Relaxed structures from a DFT study of H on As's site in GaAlAs2 (P-4m2)

They can include metastable forms and reference structures, such as a clean host or a free molecule. Learned potentials proposed many of the starting structures, and made any amorphous part.

A periodic cell (Al12As23Ga12H, charge +2), relaxed in r2SCAN:
48
Lattice="-4.0142 -8.0284 -5.6691 4.0142 -8.0284 5.6691 -8.0284 4.0142 5.6691" pbc="T T T"
H -4.015 -6.006 -3.34
Al -2.207 -6.013 -2.756
Al -5.814 -6.019 -2.747
As -2.059 -12.034 -1.483
As -2.052 -8.052 -1.427
As -5.979 -8.045 -1.41
As -5.996 -4 -1.392
As -2.051 -3.971 -1.421
Ga -4.011 -12.033 0.027
Ga -4.011 -8.055 0.047
Ga -8.026 -4.026 0.022
Ga -4.016 -3.979 0.046
As 0.008 -10.008 1.441
As -8.026 -6.04 1.395
As -3.99 -6.018 1.411
As -0.012 -6.025 1.42
As -8.218 -2.011 1.43
As -0.053 -2.032 1.432
As -3.995 -10.05 1.453
As -4.09 -2.001 1.471
Al -6.049 -10.036 2.778
Al -10.037 -5.993 2.773
Al -6.007 -6.001 2.789
Al -6.147 -2.009 2.833
Al -2.005 -10.037 2.87
Al -2.01 -6.028 2.85
Al -2.07 -2.009 2.855
As -5.96 -12.046 4.183
As -5.959 -8.036 4.199
As 1.941 -8.025 4.183
As -6.028 -4.021 4.221
As -1.979 -4.019 4.243
As -6.032 0.006 4.215
As -1.992 -8.032 4.268
Ga -8.021 -7.609 5.338
Ga -8.03 3.59 5.318
Ga -8.031 -3.977 5.622
Ga -4.005 -4.027 5.625
Ga -8.035 -0.037 5.627
Ga -4.017 0.011 5.618
Ga -0.002 -8.054 5.708
Ga -3.996 -8.032 5.693
As -4.004 -2.007 7.018
As -3.924 -6.014 7.065
As 0.217 -6.026 7.078
Al -5.951 -6.037 8.442
Al -1.871 -6.049 8.446
Al -5.983 -1.999 8.428

A periodic cell (Al12As23Ga12H), relaxed in r2SCAN:
48
Lattice="-4.0142 -8.0284 -5.6691 4.0142 -8.0284 5.6691 -8.0284 4.0142 5.6691" pbc="T T T"
Al -2.052 -10.009 -2.888
H -4.023 -5.997 -2.936
Al -5.834 -6.002 -2.652
Al -2.207 -5.997 -2.667
As -2.014 -12.054 -1.521
As -6.016 -8.052 -1.367
As -2.028 -8.066 -1.405
As -6.025 -3.955 -1.356
As -2.053 -3.927 -1.388
Ga -3.949 -12.053 -0.028
Ga -4.005 -8.04 0.04
Ga -8.095 -3.978 -0.003
Ga -0.019 -3.888 -0.014
Ga -4.033 -3.957 0.068
As 0.036 -10.271 1.345
As -0.037 -6.009 1.338
As -3.942 -10.055 1.402
As -8.058 -5.999 1.392
As -4.019 -6.012 1.434
As -0.034 -1.748 1.351
As -8.239 -1.982 1.453
As -4.074 -1.958 1.473
Al -5.962 -10.027 2.754
Al -1.929 -10.047 2.817
Al -6.054 -6.016 2.81
Al -1.994 -6.019 2.827
Al -6.145 -1.982 2.837
Al -2.002 -1.973 2.824
As -6.022 -12.004 4.178
As -6.009 -8.047 4.176
As -1.972 -8.033 4.239
As 1.99 -8.008 4.167
As -6.034 -4.013 4.215
As -1.961 -4.002 4.22
As -6.047 0.038 4.225
Ga -8.04 -11.557 5.568
Ga -8.029 -8.498 5.561
Ga -4.023 -8.041 5.627
Ga -3.994 -3.999 5.616
Ga 0.042 -8.008 5.669
Ga -8.021 -4.103 5.654
Ga -4.048 0.007 5.665
As -3.946 -6.018 7.033
As 0.207 -6.005 7.12
As -4.009 -2.011 7.057
Al -5.986 -6.02 8.433
Al -6.074 -2.006 8.415
Al -1.922 -6 8.463

A periodic cell (Al12As23Ga12H, charge -2), relaxed in r2SCAN:
48
Lattice="-4.0142 -8.0284 -5.6691 4.0142 -8.0284 5.6691 -8.0284 4.0142 5.6691" pbc="T T T"
Ga -4.405 -7.671 -5.221
Al -5.673 -6.278 -3.07
Al -2.363 -5.8 -3.098
Al -1.978 -10.104 -2.779
H -4.007 -6.03 -2.686
As -2.028 -7.944 -1.585
As -6.025 -4.151 -1.583
As -6.038 -8.121 -1.463
As -2.019 -3.968 -1.464
As -1.812 -12.11 -1.296
Ga -3.994 -8.072 -0.086
Ga -8.064 -4.017 -0.115
Ga -4.063 -4.018 -0.088
Ga -3.925 -12.112 -0.022
As -4.015 -6.04 1.347
As -4.003 -10.071 1.378
As 0.022 -10.055 1.357
As -8.039 -6.022 1.372
As 0.013 -6.023 1.376
As -8.127 -2.022 1.379
As -4.049 -2.023 1.377
As 0.013 -2.008 1.457
Al -6.002 -10.06 2.834
Al -1.977 -10.1 2.78
Al 1.993 -9.977 2.823
Al -2.01 -6.059 2.775
Al -6.019 -6.028 2.775
Al 2.005 -5.997 2.847
Al -2.018 -2.107 2.821
Al -6.081 -1.995 2.774
As -2.006 -8.072 4.18
As -5.986 -8.02 4.19
As 1.983 -8.001 4.246
As -1.98 -4.096 4.241
As -6.011 -4.01 4.188
As -6.033 0.014 4.203
As -6.214 -11.974 4.367
Ga -3.992 -8.053 5.612
Ga -0.036 -8.005 5.64
Ga -8.066 -4.016 5.569
Ga -8.039 0.033 5.64
Ga -4.018 -0.017 5.636
Ga -4.007 -4.034 5.652
Ga -7.619 -8.393 6.068
As -3.999 -6.038 7.076
As 0.067 -6.042 7.141
As -4.012 -2.022 7.07
Al -2.009 -5.934 8.55

A periodic cell (Al12As23Ga12H, charge -2, atomic moments summing to 1 μB), relaxed in r2SCAN:
48
Lattice="-4.0142 -8.0284 -5.6691 4.0142 -8.0284 5.6691 -8.0284 4.0142 5.6691" pbc="T T T"
Ga -3.974 -7.636 -5.309
Al -2.373 -6.045 -3.105
Al -5.701 -6.036 -3.041
Al -1.999 -10.098 -2.82
H -4.03 -6.036 -2.692
As -6.027 -8.026 -1.513
As -2.013 -8.015 -1.519
As -6.026 -4.053 -1.512
As -2.025 -4.058 -1.517
As -1.919 -12.089 -1.366
Ga -4.016 -8.061 -0.082
Ga -8.034 -4.016 -0.075
Ga -4.024 -4.013 -0.075
Ga 0.037 -12.446 0.339
As -4.011 -10.051 1.378
As 0.024 -10.075 1.423
As -8.035 -6.037 1.377
As -4.034 -6.044 1.367
As 0.007 -6.032 1.385
As -8.123 -2.031 1.398
As -4.035 -2.012 1.377
As 0.01 -1.995 1.415
Al -6.002 -10.046 2.829
Al -1.994 -10.038 2.806
Al -6.04 -6.073 2.817
Al -2.021 -6.04 2.781
Al 2.005 -6.03 2.845
Al -6.072 -2.019 2.773
Al -2.008 -2.035 2.803
Al 2.019 -9.992 2.871
As -2.016 -8.028 4.216
As -6.022 -4.031 4.2
As -2.008 -4.045 4.214
As -6.028 -0.011 4.198
As -6.09 -12.025 4.272
As -6.081 -8.063 4.272
As 2.095 -7.99 4.316
Ga -4.035 -8.057 5.637
Ga 0.016 -8.002 5.632
Ga -8.049 -4.052 5.618
Ga 0.027 -4.058 5.632
Ga -8.057 0.012 5.61
Ga -4.001 -0.017 5.615
Ga -4.013 -4.031 5.651
As -4.007 -6.036 7.078
As 0.074 -6.027 7.107
As -4.011 -2.018 7.064
Al -1.983 -5.993 8.498

A periodic cell (Al12As23Ga12H, charge -4), relaxed in r2SCAN:
48
Lattice="-4.0142 -8.0284 -5.6691 4.0142 -8.0284 5.6691 -8.0284 4.0142 5.6691" pbc="T T T"
Ga -3.98 -7.6 -5.055
Al -5.555 -6.016 -3.307
Al -2.459 -6.031 -3.31
H -4.005 -6.019 -2.608
As -6.018 -7.975 -1.598
As -2.004 -7.97 -1.585
As -6.024 -4.077 -1.602
As -2.006 -4.08 -1.581
As -1.878 -12.08 -1.335
Ga -4.021 -4.007 -0.154
Ga -4.013 -8.041 -0.146
Ga -0.049 -8.045 -0.068
Ga -8.003 -3.988 -0.123
Ga 0.005 -12.478 0.605
As -4.031 -6.026 1.334
As -4.001 -2.009 1.331
As -4.032 -10.024 1.358
As 0.01 -10.002 1.416
As -8.019 -6.023 1.354
As 0.02 -6.023 1.374
As -8.07 -2.029 1.387
As 0.039 -2.047 1.405
Al -6.028 -2.008 2.737
Al -2.004 -10.013 2.787
Al -6.028 -6.09 2.812
Al -2.019 -6.024 2.756
Al -1.979 -2.026 2.776
Al -6.012 -10.036 2.853
Al 1.98 -9.952 2.887
Al -10.019 -6.099 2.851
Al 2.008 -6.016 2.867
As -2.032 -8.004 4.203
As -6.022 -4.02 4.181
As -2.019 -4.031 4.202
As -6.017 -0.003 4.178
As -6.12 -12.013 4.303
As -6.125 -8.054 4.307
As 2.134 -7.968 4.345
Ga -4.051 -8.053 5.633
Ga 0.02 -7.966 5.611
Ga 0.031 -4.056 5.619
Ga -8.065 0.007 5.593
Ga -3.965 -0.004 5.573
Ga -4.024 -4.027 5.651
As -4.034 -6.026 7.087
As 0.037 -6.011 7.107
As -4.014 -2.001 7.057
Al -1.997 -5.956 8.494

A periodic cell (Al12As23Ga12H, charge -3, atomic moments summing to 0.4 μB), relaxed in r2SCAN:
48
Lattice="-4.0142 -8.0284 -5.6691 4.0142 -8.0284 5.6691 -8.0284 4.0142 5.6691" pbc="T T T"
Ga -4.19 -7.632 -5.123
Al -5.625 -6.162 -3.163
Al -2.437 -5.934 -3.219
Al -1.992 -10.117 -2.795
H -4.02 -6.01 -2.614
As -2.019 -7.967 -1.581
As -6.029 -4.119 -1.581
As -6.028 -8.054 -1.52
As -2.018 -4.047 -1.53
As -1.847 -12.103 -1.309
Ga -4 -8.071 -0.107
Ga -8.038 -4.005 -0.114
Ga -4.04 -4.024 -0.114
Ga 0.22 -12.437 0.473
As -4.024 -6.045 1.345
As -4.016 -10.06 1.377
As 0.019 -10.027 1.394
As -8.033 -6.025 1.37
As 0.02 -6.03 1.384
As -8.108 -2.027 1.386
As -4.028 -2.025 1.361
As 0.018 -2.049 1.438
Al -1.988 -10.065 2.789
Al -6.024 -6.058 2.797
Al -2.014 -6.049 2.769
Al -2.003 -2.074 2.807
Al -6.062 -2.004 2.76
Al -6.004 -10.05 2.851
Al 1.987 -9.972 2.867
Al 2.009 -6.019 2.868
As -2.018 -8.045 4.195
As -2.004 -4.073 4.227
As -6.021 -4.017 4.191
As -6.027 0 4.199
As -6.168 -11.997 4.339
As -6.052 -8.034 4.253
As 2.072 -7.993 4.316
Ga -4.018 -8.051 5.63
Ga -0.006 -7.997 5.629
Ga 0.058 -4.08 5.638
Ga -8.076 -4.028 5.593
Ga -8.06 0.007 5.619
Ga -3.995 -0.014 5.616
Ga -4.018 -4.031 5.657
As -4.018 -6.031 7.088
As 0.053 -6.037 7.127
As -4.011 -2.015 7.073
Al -2.002 -5.951 8.528

A periodic cell (Al12As23Ga12H, charge -1, atomic moments summing to 0.5 μB), relaxed in r2SCAN:
48
Lattice="-4.0142 -8.0284 -5.6691 4.0142 -8.0284 5.6691 -8.0284 4.0142 5.6691" pbc="T T T"
H -4.163 -6.043 -2.978
Al -2.295 -5.884 -2.917
Al -2.033 -10.026 -2.822
Al -5.875 -6.054 -2.708
As -2.048 -7.955 -1.501
As -1.905 -12.069 -1.413
As -6.047 -8.063 -1.353
As -6.035 -3.987 -1.387
As -2.053 -3.948 -1.418
Ga -0.068 -15.554 -0.009
Ga -3.924 -12.062 -0.028
Ga -0.04 -8.066 -0.049
Ga -3.992 -8.027 0.003
Ga -8.075 -3.976 -0.001
Ga -4.034 -3.966 0.037
Ga -0.036 -3.891 -0.008
As 0.02 -10.211 1.331
As -3.948 -10.046 1.389
As -8.054 -5.997 1.417
As -4.017 -6.009 1.427
As -0.022 -5.991 1.362
As -8.152 -1.978 1.444
As -0.011 -1.786 1.392
As -4.047 -1.969 1.461
Al -1.936 -10.054 2.809
Al -5.956 -10.028 2.779
Al -6.041 -6.015 2.823
Al -1.994 -6.017 2.826
Al 1.962 -5.998 2.796
Al -6.1 -1.977 2.838
Al -1.992 -1.986 2.838
As -6.049 -11.996 4.226
As -5.984 -8.041 4.19
As -1.971 -8.037 4.227
As 1.983 -8.006 4.183
As -6.029 -4.004 4.228
As -1.961 -4.013 4.238
As -6.043 0.039 4.245
Ga -3.998 -8.044 5.627
Ga -3.997 -4.013 5.649
Ga 0.03 -8.011 5.666
Ga -4.051 -0.001 5.7
Ga -7.847 -8.596 5.776
As -3.974 -6.029 7.065
As 0.14 -6.014 7.124
As -4.012 -2.02 7.088
Al -6.03 -6.005 8.45
Al -1.954 -5.986 8.494

A periodic cell (Al12As23Ga12H, charge +1, atomic moments summing to 0.4 μB), relaxed in r2SCAN:
48
Lattice="-4.0142 -8.0284 -5.6691 4.0142 -8.0284 5.6691 -8.0284 4.0142 5.6691" pbc="T T T"
H -4.024 -6.008 -3.145
Al -5.825 -6.017 -2.716
Al -2.213 -6.014 -2.74
As -2.041 -12.046 -1.509
As -5.992 -8.056 -1.407
As -2.044 -8.062 -1.433
As -6.002 -3.984 -1.387
As -2.051 -3.966 -1.424
Ga -3.977 -12.048 0
Ga -4.008 -8.052 0.033
Ga -8.053 -4.01 -0.001
Ga -4.018 -3.981 0.045
As -3.973 -10.054 1.423
As 0.019 -10.085 1.391
As -8.039 -6.028 1.382
As -4 -6.022 1.416
As -0.021 -6.021 1.369
As -8.218 -2.004 1.429
As -0.04 -1.959 1.389
As -4.073 -1.986 1.453
Al -6.008 -10.04 2.772
Al -1.974 -10.038 2.842
Al -10.05 -6.005 2.772
Al -6.029 -6.006 2.788
Al -1.998 -6.028 2.833
Al -6.133 -2.005 2.824
Al -2.036 -2.01 2.836
As -5.983 -12.045 4.17
As -5.978 -8.034 4.171
As 1.971 -8.031 4.165
As -6.029 -4.021 4.213
As -1.972 -4.021 4.236
As -6.029 0.009 4.212
As -1.987 -8.034 4.252
Ga -8.024 -7.937 5.468
Ga -8.031 -4.022 5.621
Ga -4.001 -4.012 5.622
Ga -8.039 0.016 5.62
Ga -4.022 -0.005 5.635
Ga -4.015 -8.04 5.653
Ga 0.025 -8.036 5.673
As -3.942 -6.021 7.043
As -4.008 -2.014 7.045
As 0.208 -6.028 7.09
Al -5.967 -6.035 8.436
Al -1.9 -6.039 8.446
Al -6.029 -2.01 8.425
Ga -4.014 -4.102 11.144

A periodic cell (Al12As23Ga12H, charge +2), relaxed in r2SCAN:
48
Lattice="-4.0142 -8.0284 -5.6691 4.0142 -8.0284 5.6691 -8.0284 4.0142 5.6691" pbc="T T T"
H -3.505 -6.038 -3.799
Al -2.128 -6.041 -2.907
Al -6.292 -6.046 -2.605
As -2.022 -12.072 -1.463
As -2.02 -8.043 -1.471
As -2.022 -4.044 -1.463
As -5.986 -8.095 -1.415
As -5.984 -4.002 -1.399
Ga -4.01 -12.027 -0.01
Ga -3.971 -8.043 0
Ga -8.008 -4.037 0.034
Ga -3.968 -4.046 0.016
As -3.999 -10.049 1.407
As 0.01 -10.023 1.436
As -8.007 -6.062 1.399
As -3.979 -6.051 1.414
As 0.009 -6.053 1.405
As -0.009 -2.079 1.429
As -8.084 -2.029 1.421
As -4.042 -2.044 1.421
Al -6.024 -10.054 2.783
Al -2.017 -10.055 2.825
Al -10.01 -6.024 2.797
Al -5.993 -6.029 2.799
Al -1.984 -6.047 2.833
Al -6.06 -2.042 2.826
Al -2.042 -2.044 2.814
As -5.953 -12.061 4.199
As -5.949 -8.062 4.211
As -1.988 -8.059 4.232
As 1.986 -8.046 4.211
As -6.01 -4.047 4.224
As -1.985 -4.038 4.227
As -6.011 -0.028 4.215
Ga -7.994 -7.676 5.393
Ga -7.998 3.602 5.384
Ga -8.03 -4.001 5.605
Ga -3.997 -4.046 5.634
Ga -8.031 -0.073 5.609
Ga -3.968 -8.06 5.683
Ga -0.003 -8.105 5.664
Ga -4.022 -0.03 5.651
As 0.046 -6.05 7.02
As -3.996 -2.042 7.048
As -3.978 -6.04 7.059
Al -5.987 -2.032 8.443
Al -5.975 -6.065 8.469
Al -1.972 -6.069 8.464

A periodic cell (Al12As23Ga12H, charge +1, atomic moments summing to 0.4 μB), relaxed in r2SCAN:
48
Lattice="-4.0142 -8.0284 -5.6691 4.0142 -8.0284 5.6691 -8.0284 4.0142 5.6691" pbc="T T T"
H -4.003 -5.946 -3.191
Al -5.801 -5.99 -2.75
Al -2.191 -5.988 -2.776
As -2.038 -12.022 -1.55
As -2.027 -8.036 -1.472
As -2.03 -3.944 -1.46
As -5.976 -8.033 -1.445
As -5.984 -3.957 -1.42
Ga -8.045 -3.979 -0.051
Ga -3.972 -12.028 -0.026
Ga -3.993 -8.031 -0.008
Ga -3.997 -3.951 0.008
As -8.026 -5.996 1.341
As -0.001 -5.996 1.343
As -0.026 -1.938 1.34
As -3.964 -10.029 1.387
As 0.037 -10.04 1.375
As -3.981 -5.999 1.371
As -8.197 -1.982 1.396
As -4.053 -1.958 1.414
Al -5.998 -10.03 2.738
Al -10.048 -5.975 2.722
Al -6.01 -5.974 2.738
Al -1.973 -10.015 2.811
Al -1.986 -6.005 2.797
Al -6.11 -1.976 2.784
Al -2.01 -1.987 2.793
As -5.983 -12.022 4.141
As -5.95 -8.008 4.133
As 1.999 -8.007 4.139
As -1.976 -8.009 4.217
As -6.01 -3.995 4.174
As -1.956 -3.997 4.196
As -6.021 0.034 4.177
Ga -8.01 -7.745 5.341
Ga -3.991 -8.012 5.636
Ga 0.045 -8.007 5.63
Ga -8.013 -3.983 5.581
Ga -3.982 -3.991 5.585
Ga -8.025 0.039 5.595
Ga -4.01 0.029 5.591
As -3.922 -5.992 7.014
As -3.988 -1.985 7
As 0.228 -6.005 7.058
Al -5.936 -6.003 8.416
Al -1.882 -6.007 8.42
Al -6.003 -2.003 8.389
Ga -3.999 -3.974 11.189

A periodic cell (Al12As23Ga12H), relaxed in r2SCAN:
48
Lattice="-4.0142 -8.0284 -5.6691 4.0142 -8.0284 5.6691 -8.0284 4.0142 5.6691" pbc="T T T"
Al -2.532 -5.839 -3.221
H -4.378 -6.156 -3.011
Al -1.988 -10.074 -2.785
Al -5.994 -6.062 -2.611
As -2.122 -7.915 -1.62
As -2.136 -4.006 -1.539
As -6.053 -3.972 -1.379
As -1.842 -12.094 -1.332
As -6.09 -8.108 -1.337
Ga -0.093 -4.056 -0.113
Ga -3.921 -12.065 -0.024
Ga -3.998 -8.039 -0.031
Ga -8.054 -3.986 0.04
Ga -4.035 -3.993 0.007
As 0.008 -10.061 1.321
As -3.96 -10.048 1.385
As -8.057 -6.03 1.407
As -4.01 -6.022 1.396
As -0.015 -6.035 1.369
As -8.204 -1.98 1.428
As -4.074 -2.007 1.442
As -0.023 -2.041 1.436
Al -5.985 -10.004 2.766
Al -1.952 -10.044 2.802
Al -6.028 -6.023 2.794
Al -2.002 -6.025 2.81
Al -6.137 -2.006 2.805
Al -2.06 -2.018 2.847
As -5.967 -12.039 4.168
As -5.964 -8.026 4.179
As -1.949 -8.035 4.217
As 1.981 -8.02 4.22
As -6.037 -4.015 4.197
As -1.961 -4.034 4.237
As -6.061 0.001 4.216
Ga -7.993 3.722 5.423
Ga -8.113 -3.998 5.531
Ga -3.973 -8.065 5.604
Ga -4.008 -4.027 5.631
Ga 0.014 -8.045 5.695
Ga -4.089 -0.037 5.701
Ga -7.714 -8.359 5.919
As -3.98 -6.041 7.039
As 0.14 -6.035 7.108
As -4.024 -2.048 7.086
Al -6.032 -5.997 8.423
Al -1.953 -6.048 8.44
Al -6.027 -1.97 8.486

A periodic cell (Al12As23Ga12H, charge -1, atomic moments summing to 0.5 μB), relaxed in r2SCAN:
48
Lattice="-4.0142 -8.0284 -5.6691 4.0142 -8.0284 5.6691 -8.0284 4.0142 5.6691" pbc="T T T"
Al -2.656 -6.019 -3.446
H -4.422 -6.066 -2.997
Al -2.008 -10.118 -2.803
Al -6.021 -6.041 -2.606
As -2.118 -7.953 -1.636
As -2.121 -4.108 -1.622
As -6.074 -8.116 -1.36
As -6.027 -3.961 -1.372
As -1.835 -12.11 -1.324
Ga -0.1 -4.056 -0.132
Ga -3.914 -12.073 -0.013
Ga -3.984 -8.046 -0.047
Ga -8.047 -3.987 -0.01
Ga -3.974 -4.004 -0.028
Ga -11.788 -3.844 0.213
As -3.951 -10.046 1.385
As 0.05 -10.013 1.381
As -8.05 -6.033 1.396
As -3.994 -6.03 1.387
As 0.016 -6.035 1.379
As -0.001 -2.065 1.402
As -8.212 -2.003 1.407
As -4.046 -2.015 1.42
Al -5.963 -10.047 2.788
Al -1.944 -10.036 2.807
Al -6.019 -6.031 2.782
Al -1.982 -6.036 2.806
Al -6.126 -2.021 2.774
Al -2.012 -2.039 2.82
Al 2.027 -6.052 2.867
As -5.975 -12.06 4.177
As -5.953 -8.036 4.176
As -1.921 -8.034 4.23
As -6.026 -4.021 4.194
As -1.955 -4.044 4.241
As -6.049 -0.024 4.203
As 2.175 -8.017 4.347
Ga -8.111 -3.995 5.532
Ga -3.96 -8.069 5.612
Ga -3.997 -4.034 5.644
Ga 0.104 -8.042 5.659
Ga -4.072 -0.048 5.694
Ga -7.743 -8.258 5.896
As -3.973 -6.049 7.051
As 0.133 -6.045 7.11
As -4.009 -2.051 7.096
Al -5.977 -5.981 8.516
Al -1.951 -6.044 8.46

A periodic cell (Al12As23Ga12H, charge -2), relaxed in r2SCAN:
48
Lattice="-4.0142 -8.0284 -5.6691 4.0142 -8.0284 5.6691 -8.0284 4.0142 5.6691" pbc="T T T"
H -4.362 -6.053 -3.073
Al -2.206 -5.783 -3.036
Al -2.027 -10.056 -2.786
Al -5.943 -6.051 -2.675
As -2.036 -7.903 -1.556
As -1.821 -12.075 -1.359
As -6.021 -3.986 -1.359
As -2.018 -3.963 -1.392
As -6.037 -8.075 -1.331
Ga -3.873 -12.061 -0.052
Ga -0.041 -15.551 -0.042
Ga -0.051 -8.086 -0.036
Ga -3.952 -8.023 -0.01
Ga -8.037 -3.996 0.033
Ga -0.014 -3.893 0.02
Ga -8.035 -8.051 0.07
Ga -4.007 -3.997 0.055
As 0.033 -10.261 1.323
As -3.917 -10.048 1.386
As 0.006 -5.993 1.371
As 0.025 -1.788 1.388
As -8.024 -6.019 1.459
As -4.006 -6.034 1.462
As -8.007 -2 1.468
As -3.981 -1.987 1.465
Al -5.91 -10.057 2.804
Al -1.898 -10.059 2.809
Al -1.962 -6.016 2.834
Al 1.983 -5.977 2.833
Al -1.942 -1.991 2.845
Al -6.022 -6.077 2.89
Al -6.004 -2.011 2.868
As -5.996 -12.046 4.231
As -1.91 -8.039 4.224
As 2.019 -8.031 4.161
As -5.941 -8.111 4.268
As -6.002 -4.038 4.262
As -1.942 -4.017 4.252
As -6.007 0.009 4.273
Ga -3.912 -8.075 5.638
Ga 0.088 -8.026 5.662
Ga -3.972 -4.033 5.682
Ga -7.466 -8.931 6.152
As -3.951 -6.061 7.09
As 0.137 -6.026 7.11
As -3.982 -2.042 7.127
Al -6.04 -6.025 8.453
Al -1.921 -6.024 8.5

A periodic cell (Al12As23Ga12H, charge -2, atomic moments summing to 1 μB), relaxed in r2SCAN:
48
Lattice="-4.0142 -8.0284 -5.6691 4.0142 -8.0284 5.6691 -8.0284 4.0142 5.6691" pbc="T T T"
Al -2.478 -6.023 -3.252
H -4.314 -6.071 -2.997
Al -2.031 -10.089 -2.826
Al -5.95 -6.041 -2.73
As -2.054 -7.969 -1.575
As -2.066 -4.092 -1.56
As -1.891 -12.097 -1.397
As -6.059 -8.084 -1.393
As -6.027 -3.992 -1.407
Ga -0.062 -8.074 -0.076
Ga -3.98 -8.044 -0.055
Ga -0.074 -3.989 -0.073
Ga -3.927 -12.075 -0.041
Ga -8.04 -3.989 -0.021
Ga -3.984 -4.015 -0.035
Ga 0.15 -15.623 0.22
Ga 0.166 -12.532 0.236
As 0.034 -10.132 1.36
As -3.964 -10.05 1.372
As -8.043 -6.027 1.399
As -4.009 -6.037 1.396
As 0.002 -6.034 1.36
As -8.13 -2.008 1.42
As -4.02 -2.018 1.41
As 0.001 -1.943 1.379
Al -5.961 -10.05 2.794
Al -1.947 -10.051 2.792
Al -6.027 -6.056 2.812
Al -1.987 -6.04 2.8
Al 1.987 -6.049 2.834
Al -6.076 -2.018 2.787
Al -1.985 -2.024 2.808
As -6.011 -12.039 4.211
As -5.998 -8.063 4.213
As -1.95 -8.044 4.217
As -6.026 -4.028 4.207
As -1.97 -4.039 4.226
As -6.039 -0.014 4.217
As 2.118 -8.022 4.279
Ga -3.981 -8.071 5.618
Ga 0.08 -8.04 5.638
Ga -4 -4.035 5.644
Ga -4.047 -0.035 5.683
As -3.988 -6.05 7.06
As 0.097 -6.04 7.1
As -4.011 -2.045 7.089
Al -6.019 -6.006 8.499
Al -1.967 -6.021 8.481

A periodic cell (Al12As23Ga12H, charge +1, atomic moments summing to 0.4 μB), relaxed in r2SCAN:
48
Lattice="-4.0142 -8.0284 -5.6691 4.0142 -8.0284 5.6691 -8.0284 4.0142 5.6691" pbc="T T T"
H -4.034 -6.044 -3.146
Al -5.828 -6.025 -2.709
Al -2.222 -6.025 -2.743
As -2.016 -12.049 -1.49
As -5.994 -8.064 -1.396
As -2.044 -8.068 -1.427
As -6.001 -3.992 -1.383
As -2.06 -3.977 -1.426
Ga -3.966 -12.055 -0.008
Ga -4.007 -8.065 0.043
Ga -8.046 -4.021 0.013
Ga -4.019 -3.994 0.055
As -3.971 -10.069 1.43
As 0.015 -10.09 1.378
As -8.036 -6.039 1.388
As -4.002 -6.033 1.423
As -0.016 -6.03 1.381
As -8.222 -2.01 1.432
As -0.038 -1.994 1.414
As -4.078 -1.998 1.462
Al -6.007 -10.032 2.776
Al -1.962 -10.045 2.84
Al -10.035 -6.019 2.792
Al -6.028 -6.023 2.8
Al -1.998 -6.035 2.837
Al -6.139 -2.018 2.83
Al -2.05 -2.018 2.849
As -5.968 -12.057 4.165
As -5.99 -8.04 4.184
As 1.956 -8.036 4.167
As -6.032 -4.032 4.218
As -1.971 -4.032 4.243
As -6.031 -0.003 4.217
As -1.983 -8.043 4.253
Ga -8.011 -8.064 5.567
Ga -4.018 -8.053 5.642
Ga -8.032 -4.029 5.631
Ga -4.003 -4.027 5.627
Ga -8.046 -0.012 5.619
Ga -4.024 -0.016 5.642
Ga 0.015 -8.048 5.689
As -3.948 -6.037 7.044
As -4.006 -2.028 7.048
As 0.209 -6.034 7.092
Al -1.901 -6.059 8.437
Al -5.985 -6.046 8.426
Al -6.021 -1.996 8.434
Ga -4.014 -4.293 11.045

A periodic cell (Al24As47Ga24H, charge +1, atomic moments summing to 0.5 μB), relaxed in r2SCAN:
96
Lattice="8.0284 0 -11.3381 4.0142 12.0426 -5.6691 8.0284 4.0142 11.3381" pbc="T T T"
As 10.054 8.022 -12.77
As 10.08 12.01 -12.746
As 14.003 12.011 -12.739
Ga 12.051 8.035 -11.329
Ga 12.041 12.02 -11.271
As 8.04 6.032 -9.907
As 12.07 6.03 -9.906
As 8.038 10.035 -9.938
As 12.034 10.018 -9.873
As 16.046 14.051 -9.92
H 8.025 2.083 -8.829
Al 10.068 6.019 -8.498
Al 10.016 10.03 -8.485
Al 14.054 10.033 -8.491
Al 6.231 2.007 -8.392
Al 9.825 2.002 -8.389
As 6.053 4.039 -7.067
As 10.002 4.037 -7.062
As 6.025 8.034 -7.1
As 10.011 8.02 -7.084
As 14.048 8.021 -7.094
As 6.016 12.03 -7.117
As 10.008 12.045 -7.075
As 14.038 12.044 -7.084
Ga 12.04 4.007 -5.671
Ga 8.01 8.029 -5.652
Ga 12.033 8.018 -5.683
Ga 7.99 12.045 -5.667
Ga 12.024 12.049 -5.673
Ga 16.055 12.052 -5.686
Ga 8.025 4.049 -5.607
As 4.027 2.007 -4.266
As 4.026 6.021 -4.259
As 12.025 6.021 -4.255
As 12.023 10.031 -4.264
As 16.06 10.032 -4.277
As 4.009 10.053 -4.268
As 16.044 14.052 -4.251
As 8.03 2.018 -4.22
As 8.021 6.046 -4.196
As 8.017 10.04 -4.239
As 11.974 14.047 -4.238
Al 14.051 5.978 -2.882
Al 14.043 10.052 -2.886
Al 14.02 14.046 -2.856
Al 18.068 14.037 -2.859
Al 6.015 2.002 -2.822
Al 10.042 2.013 -2.815
Al 6.003 6.016 -2.804
Al 10.041 6.017 -2.809
Al 6 10.018 -2.844
Al 10.029 10.023 -2.832
As 2.065 3.987 -1.471
As 14 8.01 -1.478
As 6.005 4.002 -1.396
As 10.045 4.017 -1.392
As 14.048 4.003 -1.448
As 6.024 8.031 -1.406
As 10.055 8.023 -1.401
As 10.011 12.038 -1.434
As 14.037 12.036 -1.444
Ga 16.061 8.386 -0.312
Ga 4.015 4.008 0.048
Ga 8.027 4.011 0.012
Ga 12.075 4.019 0.002
Ga 16.052 4.076 -0.006
Ga 8.039 8.024 0.011
Ga 12.051 8.031 0.037
Ga 8.016 12.05 -0.006
Ga 12.029 12.047 -0.024
Ga 16.06 12.072 -0.049
As 8.095 6.021 1.433
As 12.245 6.022 1.445
As 8.02 10.044 1.417
As 12.041 10.053 1.416
As 12.046 14.05 1.396
As 3.815 2 1.454
Al 5.916 1.999 2.826
Al 6.066 6.017 2.833
Al 10.145 6.019 2.819
Al 10.03 10.042 2.825
Al 14.034 10.039 2.833
Al 10.041 14.041 2.808
Al 14.049 14.043 2.807
As 6.005 4.006 4.233
As 10.047 4.011 4.222
As 10.048 8.027 4.227
As 10.035 12.048 4.235
Ga 8.028 4.004 5.633
Ga 12.047 4.018 5.642
Ga 8.031 8.016 5.643
Ga 12.037 8.029 5.657
Ga 12.039 12.054 5.654
As 8.029 6.012 7.057
Al 10.035 5.974 8.454
Al 10.04 10.052 8.462
